Relaxed structures: Fm-3m MgS(100) on Ima2 Ca2Al2O5(110)

6 cells of MgS(100) on 2 of Ca2Al2O5(110), with [03-1] along [1-1-1]; the film is strained by +0.7% and −1.2% in the plane and +0.4% along its normal. The learned potential PET-MAD placed the film on the substrate, for up to three pairs of terminations. DFT then relaxed up to 6 Å on each side of the interface, with the rest of the substrate held and the rest of the film rigid, and the same atoms of each slab alone.

The interface (32 Al, 32 Ca, 42 Mg, 80 O and 42 S atoms), relaxed in r2SCAN+rVV10:
228
Lattice="-2.6071 7.6774 0 -10.4283 0 0 0 0 51.2" pbc="T T F"
O -10.393 2.185 6.682
O -5.082 2.27 6.782
Ca -7.088 1.222 6.949
Ca -3.099 1.309 7.066
Al -10.337 0.573 7.193
O -11.585 7.491 7.799
O -3.831 7.471 7.892
O -9.04 7.233 8.008
Al -10.734 3.255 8.076
Al -5.371 3.307 8.138
O -10.54 4.955 8.11
O -6.425 7.331 8.123
O -4.974 4.983 8.184
Ca -7.726 5.465 8.315
O -2.059 3.001 8.381
O -7.153 3.1 8.402
Ca -2.574 5.311 8.467
Al -10.364 6.591 9.015
Al -5.143 6.596 9.091
O -9.811 2.605 9.465
O -4.553 2.6 9.582
Ca -5.238 0.393 9.791
Al -8.034 2.541 9.856
Ca -10.419 0.449 10.029
Al -2.801 2.521 9.95
O -7.707 0.859 10.137
O -2.332 0.898 10.283
O -9.091 5.987 10.312
O -6.446 6.002 10.338
O -11.701 6.123 10.254
O -3.833 6.101 10.321
O -7.753 3.698 11.147
O -2.48 3.79 11.11
Ca -10.394 4.21 11.152
Ca -5.186 4.202 11.176
Al -7.775 5.643 11.591
Al -2.547 5.69 11.627
Ca -10.372 7.187 12.005
O -5.098 0 12.056
Ca -5.245 7.177 12.052
O -12.864 7.638 12.136
O -11.688 5.337 12.936
O -9.081 5.346 12.912
O -6.474 5.337 12.936
O -3.867 5.346 12.912
O -10.302 2.938 13.147
O -5.088 2.938 13.147
Al -10.634 1.226 13.249
Al -5.42 1.226 13.249
Ca -7.805 3.332 13.473
Ca -2.591 3.332 13.473
O -7.176 1.109 13.559
O -1.962 1.109 13.559
Al -10.378 4.732 14.135
Al -5.164 4.732 14.135
O -9.783 0.677 14.711
O -4.569 0.677 14.711
Ca -7.805 6.133 14.797
Ca -2.591 6.133 14.797
Al -8.027 0.561 15.021
Al -2.813 0.561 15.021
O -10.302 6.526 15.123
O -5.088 6.526 15.123
O -11.688 4.127 15.334
O -6.474 4.127 15.334
O -9.081 4.118 15.358
O -3.867 4.118 15.358
O -7.695 1.784 16.224
O -2.481 1.784 16.224
Ca -10.412 2.295 16.237
Ca -5.198 2.295 16.237
Al -7.771 3.786 16.659
Al -2.557 3.786 16.659
Ca -10.412 5.276 17.081
Ca -5.198 5.276 17.081
O -7.695 5.787 17.094
O -2.481 5.787 17.094
O -6.474 3.445 17.984
O -1.26 3.445 17.984
O -9.081 3.454 17.96
O -3.867 3.454 17.96
O -10.302 1.045 18.194
O -5.088 1.045 18.194
Al -8.027 7.01 18.297
Al -2.813 7.01 18.297
Ca -7.805 1.439 18.521
Ca -2.591 1.439 18.521
O -9.783 6.894 18.607
O -4.569 6.894 18.607
Al -10.378 2.839 19.183
Al -5.164 2.839 19.183
Ca -7.805 4.24 19.845
Ca -2.591 4.24 19.845
O -12.39 6.462 19.759
O -7.176 6.462 19.759
Al -10.634 6.346 20.069
Al -5.42 6.346 20.069
O -10.302 4.633 20.171
O -5.088 4.633 20.171
O -9.081 2.225 20.406
O -6.474 2.234 20.381
O -3.867 2.225 20.406
O -1.26 2.234 20.381
O -10.307 7.596 21.223
Ca -10.435 0.372 21.33
Ca -5.17 0.409 21.274
O -5.062 7.561 21.267
Al -7.771 1.879 21.688
Al -2.546 1.923 21.719
Ca -10.39 3.381 22.129
O -2.503 3.841 22.131
Ca -5.175 3.38 22.16
O -7.739 3.848 22.19
O -9.063 1.519 23.043
O -6.491 1.491 23.011
O -3.871 1.572 22.968
O -1.221 1.611 23.025
O -2.381 6.648 23.147
O -7.719 6.768 23.141
Al -2.743 4.983 23.399
Al -8.057 5.091 23.382
Ca -10.479 7.164 23.398
Ca -5.149 7.221 23.533
O -9.812 5.01 23.775
O -4.477 4.978 23.887
Al -5.167 0.924 24.216
Al -10.365 1.139 24.356
Ca -7.725 2.294 24.818
O -7.174 4.554 24.848
O -1.937 4.448 24.933
Ca -2.673 2.119 25.034
O -5.249 2.581 25.134
O -3.86 0.276 25.246
Al -5.432 4.275 25.217
Al -10.605 4.357 25.231
O -1.248 0.415 25.294
O -10.058 2.727 25.261
O -6.469 0.139 25.407
O -9.105 0.147 25.467
Ca -3.086 6.267 26.004
Ca -7.34 6.35 26.209
Al -10.377 7.272 26.368
O -5.15 5.287 26.612
O -10.288 5.513 26.603
Mg -5.125 5.348 28.547
S -7.729 0.366 28.581
Mg -10.347 5.277 28.602
S -2.552 0.345 28.838
S -2.51 5.467 28.789
S -10.352 2.817 28.865
S -5.147 2.837 28.902
S -7.761 5.474 28.88
Mg -10.431 0.357 29.018
Mg -7.739 2.923 29.019
Mg -5.081 0.392 29.105
Mg -2.546 2.866 29.056
Mg -2.532 0.285 31.44
Mg -10.359 2.911 31.449
Mg -2.543 5.444 31.445
S -10.357 5.456 31.429
S -10.325 0.32 31.501
S -5.176 0.323 31.544
S -7.756 2.841 31.497
Mg -5.14 2.923 31.465
S -2.529 2.88 31.53
Mg -7.737 5.439 31.471
S -5.139 5.446 31.474
Mg -7.754 0.276 31.562
Mg -10.357 0.319 34.093
S -7.75 0.319 34.093
Mg -5.143 0.319 34.093
S -2.535 0.319 34.093
S -10.357 2.878 34.093
Mg -7.75 2.878 34.093
S -5.143 2.878 34.093
Mg -2.535 2.878 34.093
Mg -10.357 5.437 34.093
S -7.75 5.437 34.093
Mg -5.143 5.437 34.093
S -2.535 5.437 34.093
S -10.357 0.319 36.693
Mg -7.75 0.319 36.693
S -5.143 0.319 36.693
Mg -2.535 0.319 36.693
Mg -10.357 2.878 36.693
S -7.75 2.878 36.693
Mg -5.143 2.878 36.693
S -2.535 2.878 36.693
S -10.357 5.437 36.693
Mg -7.75 5.437 36.693
S -5.143 5.437 36.693
Mg -2.535 5.437 36.693
Mg -10.357 0.319 39.294
S -7.75 0.319 39.294
Mg -5.143 0.319 39.294
S -2.535 0.319 39.294
S -10.357 2.878 39.294
Mg -7.75 2.878 39.294
S -5.143 2.878 39.294
Mg -2.535 2.878 39.294
Mg -10.357 5.437 39.294
S -7.75 5.437 39.294
Mg -5.143 5.437 39.294
S -2.535 5.437 39.294
S -10.357 0.316 41.861
Mg -7.748 0.318 41.942
S -5.143 0.316 41.861
Mg -2.534 0.318 41.942
Mg -10.355 2.877 41.942
S -7.75 2.876 41.861
Mg -5.141 2.877 41.942
S -2.535 2.876 41.861
S -10.357 5.435 41.861
Mg -7.748 5.436 41.942
S -5.143 5.435 41.861
Mg -2.534 5.436 41.942
Mg -10.357 0.318 44.372
Mg -5.143 0.318 44.372
Mg -7.75 2.877 44.372
Mg -2.536 2.877 44.372
Mg -10.357 5.436 44.372
Mg -5.143 5.436 44.372
S -7.75 0.316 44.557
S -2.535 0.316 44.557
S -10.357 2.875 44.557
S -5.142 2.875 44.557
S -7.75 5.434 44.557
S -2.535 5.434 44.557

The strained slab of Fm-3m MgS(100) alone (42 Mg and 42 S atoms), relaxed in r2SCAN+rVV10:
84
Lattice="-2.6071 7.6774 0 -10.4283 0 0 0 0 28.8" pbc="T T F"
S -7.738 0.346 6.523
S -2.524 0.347 6.523
S -10.345 2.905 6.523
S -5.131 2.906 6.523
S -7.738 5.464 6.523
S -2.524 5.465 6.523
Mg -10.345 0.347 6.713
Mg -5.131 0.347 6.713
Mg -7.738 2.906 6.713
Mg -2.524 2.906 6.713
Mg -10.346 5.465 6.713
Mg -5.132 5.465 6.713
S -10.345 0.348 9.219
Mg -7.738 0.348 9.154
S -5.131 0.348 9.219
Mg -2.524 0.348 9.154
Mg -10.345 2.907 9.154
S -7.738 2.907 9.219
Mg -5.131 2.907 9.154
S -2.524 2.907 9.219
S -10.345 5.466 9.219
Mg -7.738 5.466 9.154
S -5.131 5.466 9.219
Mg -2.524 5.466 9.154
Mg -10.345 0.351 11.801
S -7.738 0.351 11.801
Mg -5.131 0.351 11.801
S -2.524 0.351 11.801
S -10.345 2.91 11.801
Mg -7.738 2.91 11.801
S -5.131 2.91 11.801
Mg -2.524 2.91 11.801
Mg -10.345 5.47 11.801
S -7.738 5.47 11.801
Mg -5.131 5.47 11.801
S -2.524 5.47 11.801
S -10.345 0.351 14.401
Mg -7.738 0.351 14.401
S -5.131 0.351 14.401
Mg -2.524 0.351 14.401
Mg -10.345 2.91 14.401
S -7.738 2.91 14.401
Mg -5.131 2.91 14.401
S -2.524 2.91 14.401
S -10.345 5.47 14.401
Mg -7.738 5.47 14.401
S -5.131 5.47 14.401
Mg -2.524 5.47 14.401
Mg -10.345 0.351 17.001
S -7.738 0.351 17.001
Mg -5.131 0.351 17.001
S -2.524 0.351 17.001
S -10.345 2.91 17.001
Mg -7.738 2.91 17.001
S -5.131 2.91 17.001
Mg -2.524 2.91 17.001
Mg -10.345 5.47 17.001
S -7.738 5.47 17.001
Mg -5.131 5.47 17.001
S -2.524 5.47 17.001
S -10.345 0.349 19.569
Mg -7.736 0.35 19.649
S -5.131 0.349 19.569
Mg -2.522 0.35 19.649
Mg -10.343 2.909 19.649
S -7.738 2.908 19.569
Mg -5.129 2.909 19.649
S -2.524 2.908 19.569
S -10.345 5.467 19.569
Mg -7.736 5.468 19.649
S -5.131 5.467 19.569
Mg -2.522 5.468 19.649
Mg -10.346 0.35 22.079
Mg -5.131 0.35 22.079
Mg -7.739 2.909 22.079
Mg -2.524 2.909 22.079
Mg -10.346 5.468 22.079
Mg -5.131 5.468 22.079
S -7.738 0.349 22.264
S -2.523 0.349 22.264
S -10.345 2.908 22.264
S -5.131 2.908 22.264
S -7.738 5.467 22.264
S -2.523 5.467 22.264
